Relaxed structures: Cs2BiCl5

One point defect at a time was put into Cs2BiCl5: Bi vacancy; Cl interstitial; Cs interstitial. The perfect cell has 32 atoms. Its lattice was held, and the atoms relaxed.

Cs2BiCl5 (I4mm), relaxed in HSE06 (VASP):
{"group": "I4mm", "cell": {"a": 8.101, "c": 9.449}, "sites": [["Bi", "2a", 0, 0, 0.2496], ["Cl", "2a", 0, 0, 0.509], ["Cl", "8c", 0.235, 0.235, 0.2486], ["Cs", "4b", 0, 0.5, 0.4986]]}

Cs2BiCl5 (I4mm), relaxed in PBEsol (VASP):
{"group": "I4mm", "cell": {"a": 7.872, "c": 9.236}, "sites": [["Bi", "2a", 0, 0, 0.2477], ["Cl", "2a", 0, 0, 0.5139], ["Cl", "8c", 0.2412, 0.2412, 0.2483], ["Cs", "4b", 0, 0.5, 0.4977]]}

A neutral Bi vacancy in Cs2BiCl5 (I4mm), 32-atom cell, spin-polarized, relaxed in HSE06 (VASP):
{"group": "Imm2", "cell": {"a": 11.457, "b": 11.457, "c": 18.898}, "sites": [["Bi", "2a", 0, 0, 0.1256], ["Bi", "2b", 0, 0.5, 0.3845], ["Bi", "2b", 0, 0.5, 0.8715], ["Cl", "2a", 0, 0, 0.2557], ["Cl", "2a", 0, 0, 0.6358], ["Cl", "2b", 0, 0.5, 0.0017], ["Cl", "2b", 0, 0.5, 0.5146], ["Cl", "4c", 0.2347, 0.5, 0.8737], ["Cl", "4c", 0.2352, 0, 0.1277], ["Cl", "4c", 0.2352, 0.5, 0.3804], ["Cl", "4c", 0.2476, 0, 0.6363], ["Cl", "4d", 0, 0.1975, 0.6346], ["Cl", "4d", 0, 0.235, 0.1255], ["Cl", "4d", 0, 0.2647, 0.3819], ["Cl", "4d", 0, 0.2649, 0.8703], ["Cs", "8e", 0.2411, 0.2533, 0.2534], ["Cs", "8e", 0.248, 0.233, 0.506]]}

A neutral Bi vacancy in Cs2BiCl5 (I4mm), 32-atom cell, spin-polarized, relaxed in PBEsol (VASP):
{"group": "Imm2", "cell": {"a": 11.133, "b": 11.133, "c": 18.473}, "sites": [["Bi", "2a", 0, 0, 0.1248], ["Bi", "2b", 0, 0.5, 0.3837], ["Bi", "2b", 0, 0.5, 0.8713], ["Cl", "2a", 0, 0, 0.2582], ["Cl", "2a", 0, 0, 0.6358], ["Cl", "2b", 0, 0.5, 0.005], ["Cl", "2b", 0, 0.5, 0.5173], ["Cl", "4c", 0.2408, 0.5, 0.8737], ["Cl", "4c", 0.2413, 0, 0.1277], ["Cl", "4c", 0.2414, 0.5, 0.3803], ["Cl", "4c", 0.2463, 0.5, 0.1356], ["Cl", "4d", 0, 0.2044, 0.6342], ["Cl", "4d", 0, 0.2411, 0.1253], ["Cl", "4d", 0, 0.2586, 0.3814], ["Cl", "4d", 0, 0.2587, 0.871], ["Cs", "8e", 0.2409, 0.2527, 0.2529], ["Cs", "8e", 0.2483, 0.234, 0.5055]]}

A neutral Bi vacancy in Cs2BiCl5 (I4mm), 32-atom cell, spin-polarized, relaxed in r2SCAN (VASP):
{"group": "Imm2", "cell": {"a": 11.25, "b": 11.25, "c": 18.687}, "sites": [["Bi", "2a", 0, 0, 0.1238], ["Bi", "2b", 0, 0.5, 0.3822], ["Bi", "2b", 0, 0.5, 0.8709], ["Cl", "2a", 0, 0, 0.2559], ["Cl", "2a", 0, 0, 0.6363], ["Cl", "2b", 0, 0.5, 0.0031], ["Cl", "2b", 0, 0.5, 0.5144], ["Cl", "4c", 0.2396, 0.5, 0.8738], ["Cl", "4c", 0.2402, 0, 0.1275], ["Cl", "4c", 0.2402, 0.5, 0.3811], ["Cl", "4c", 0.2437, 0.5, 0.1366], ["Cl", "4d", 0, 0.2038, 0.6347], ["Cl", "4d", 0, 0.2396, 0.1255], ["Cl", "4d", 0, 0.2599, 0.872], ["Cl", "4d", 0, 0.2599, 0.3814], ["Cs", "8e", 0.2413, 0.2519, 0.2533], ["Cs", "8e", 0.2477, 0.2351, 0.5057]]}

A neutral Cl interstitial in Cs2BiCl5 (I4mm), 32-atom cell, spin-polarized, relaxed in HSE06 (VASP):
{"group": "I4mm", "cell": {"a": 11.457, "c": 18.898}, "sites": [["Bi", "2a", 0, 0, 0.1306], ["Bi", "2a", 0, 0, 0.6188], ["Bi", "4b", 0, 0.5, 0.3719], ["Cl", "2a", 0, 0, 0.264], ["Cl", "2a", 0, 0, 0.7489], ["Cl", "2a", 0, 0, 0.9946], ["Cl", "4b", 0, 0.5, 0.0022], ["Cl", "8d", 0, 0.2294, 0.1292], ["Cl", "8d", 0, 0.2351, 0.6204], ["Cl", "8d", 0, 0.2655, 0.8684], ["Cl", "8d", 0, 0.2659, 0.3732], ["Cs", "8c", 0.2416, 0.2416, 0.9956], ["Cs", "8c", 0.245, 0.245, 0.7495]]}

A neutral Cl interstitial in Cs2BiCl5 (I4mm), 32-atom cell, spin-polarized, relaxed in PBEsol (VASP):
{"group": "I4mm", "cell": {"a": 11.133, "c": 18.473}, "sites": [["Bi", "2a", 0, 0, 0.1298], ["Bi", "2a", 0, 0, 0.6186], ["Bi", "4b", 0, 0.5, 0.372], ["Cl", "2a", 0, 0, 0.2669], ["Cl", "2a", 0, 0, 0.7521], ["Cl", "2a", 0, 0, 0.9898], ["Cl", "4b", 0, 0.5, 0.0057], ["Cl", "8d", 0, 0.237, 0.1282], ["Cl", "8d", 0, 0.2412, 0.6205], ["Cl", "8d", 0, 0.2597, 0.8682], ["Cl", "8d", 0, 0.2599, 0.3731], ["Cs", "8c", 0.2407, 0.2407, 0.9959], ["Cs", "8c", 0.2466, 0.2466, 0.7486]]}

A neutral Cl interstitial in Cs2BiCl5 (I4mm), 32-atom cell, spin-polarized, relaxed in r2SCAN (VASP):
{"group": "I4mm", "cell": {"a": 11.25, "c": 18.687}, "sites": [["Bi", "2a", 0, 0, 0.1295], ["Bi", "2a", 0, 0, 0.6182], ["Bi", "4b", 0, 0.5, 0.371], ["Cl", "2a", 0, 0, 0.2653], ["Cl", "2a", 0, 0, 0.7503], ["Cl", "2a", 0, 0, 0.991], ["Cl", "4b", 0, 0.5, 0.0032], ["Cl", "8d", 0, 0.2353, 0.1283], ["Cl", "8d", 0, 0.24, 0.6209], ["Cl", "8d", 0, 0.261, 0.8687], ["Cl", "8d", 0, 0.261, 0.3737], ["Cs", "8c", 0.2416, 0.2416, 0.9961], ["Cs", "8c", 0.2466, 0.2466, 0.7492]]}

A neutral Cs interstitial in Cs2BiCl5 (I4mm), 32-atom cell, spin-polarized, relaxed in HSE06 (VASP):
{"group": "I4mm", "cell": {"a": 11.457, "c": 18.898}, "sites": [["Bi", "2a", 0, 0, 0.1382], ["Bi", "2a", 0, 0, 0.6151], ["Bi", "4b", 0, 0.5, 0.3748], ["Cl", "2a", 0, 0, 0.2671], ["Cl", "2a", 0, 0, 0.7717], ["Cl", "4b", 0, 0.5, 0.0042], ["Cl", "8d", 0, 0.2341, 0.1224], ["Cl", "8d", 0, 0.2382, 0.622], ["Cl", "8d", 0, 0.2661, 0.3721], ["Cl", "8d", 0, 0.2665, 0.8764], ["Cs", "2a", 0, 0, 0.9396], ["Cs", "8c", 0.233, 0.233, 0.5015], ["Cs", "8c", 0.237, 0.237, 0.7458]]}

A neutral Cs interstitial in Cs2BiCl5 (I4mm), 32-atom cell, spin-polarized, relaxed in PBEsol (VASP):
{"group": "I4mm", "cell": {"a": 11.133, "c": 18.473}, "sites": [["Bi", "2a", 0, 0, 0.1392], ["Bi", "2a", 0, 0, 0.6172], ["Bi", "4b", 0, 0.5, 0.3729], ["Cl", "2a", 0, 0, 0.2719], ["Cl", "2a", 0, 0, 0.7722], ["Cl", "4b", 0, 0.5, 0.006], ["Cl", "8d", 0, 0.2395, 0.1196], ["Cl", "8d", 0, 0.2441, 0.6243], ["Cl", "8d", 0, 0.2599, 0.3712], ["Cl", "8d", 0, 0.2611, 0.8743], ["Cs", "2a", 0, 0, 0.946], ["Cs", "8c", 0.2334, 0.2334, 0.5011], ["Cs", "8c", 0.2404, 0.2404, 0.7461]]}

A neutral Cs interstitial in Cs2BiCl5 (I4mm), 32-atom cell, spin-polarized, relaxed in r2SCAN (VASP):
{"group": "I4mm", "cell": {"a": 11.25, "c": 18.687}, "sites": [["Bi", "2a", 0, 0, 0.1399], ["Bi", "2a", 0, 0, 0.6152], ["Bi", "4b", 0, 0.5, 0.3719], ["Cl", "2a", 0, 0, 0.2706], ["Cl", "2a", 0, 0, 0.7724], ["Cl", "4b", 0, 0.5, 0.0036], ["Cl", "8d", 0, 0.2384, 0.1211], ["Cl", "8d", 0, 0.2433, 0.6234], ["Cl", "8d", 0, 0.2613, 0.3712], ["Cl", "8d", 0, 0.2628, 0.8756], ["Cs", "2a", 0, 0, 0.9465], ["Cs", "8c", 0.2349, 0.2349, 0.501], ["Cs", "8c", 0.2393, 0.2393, 0.7464]]}
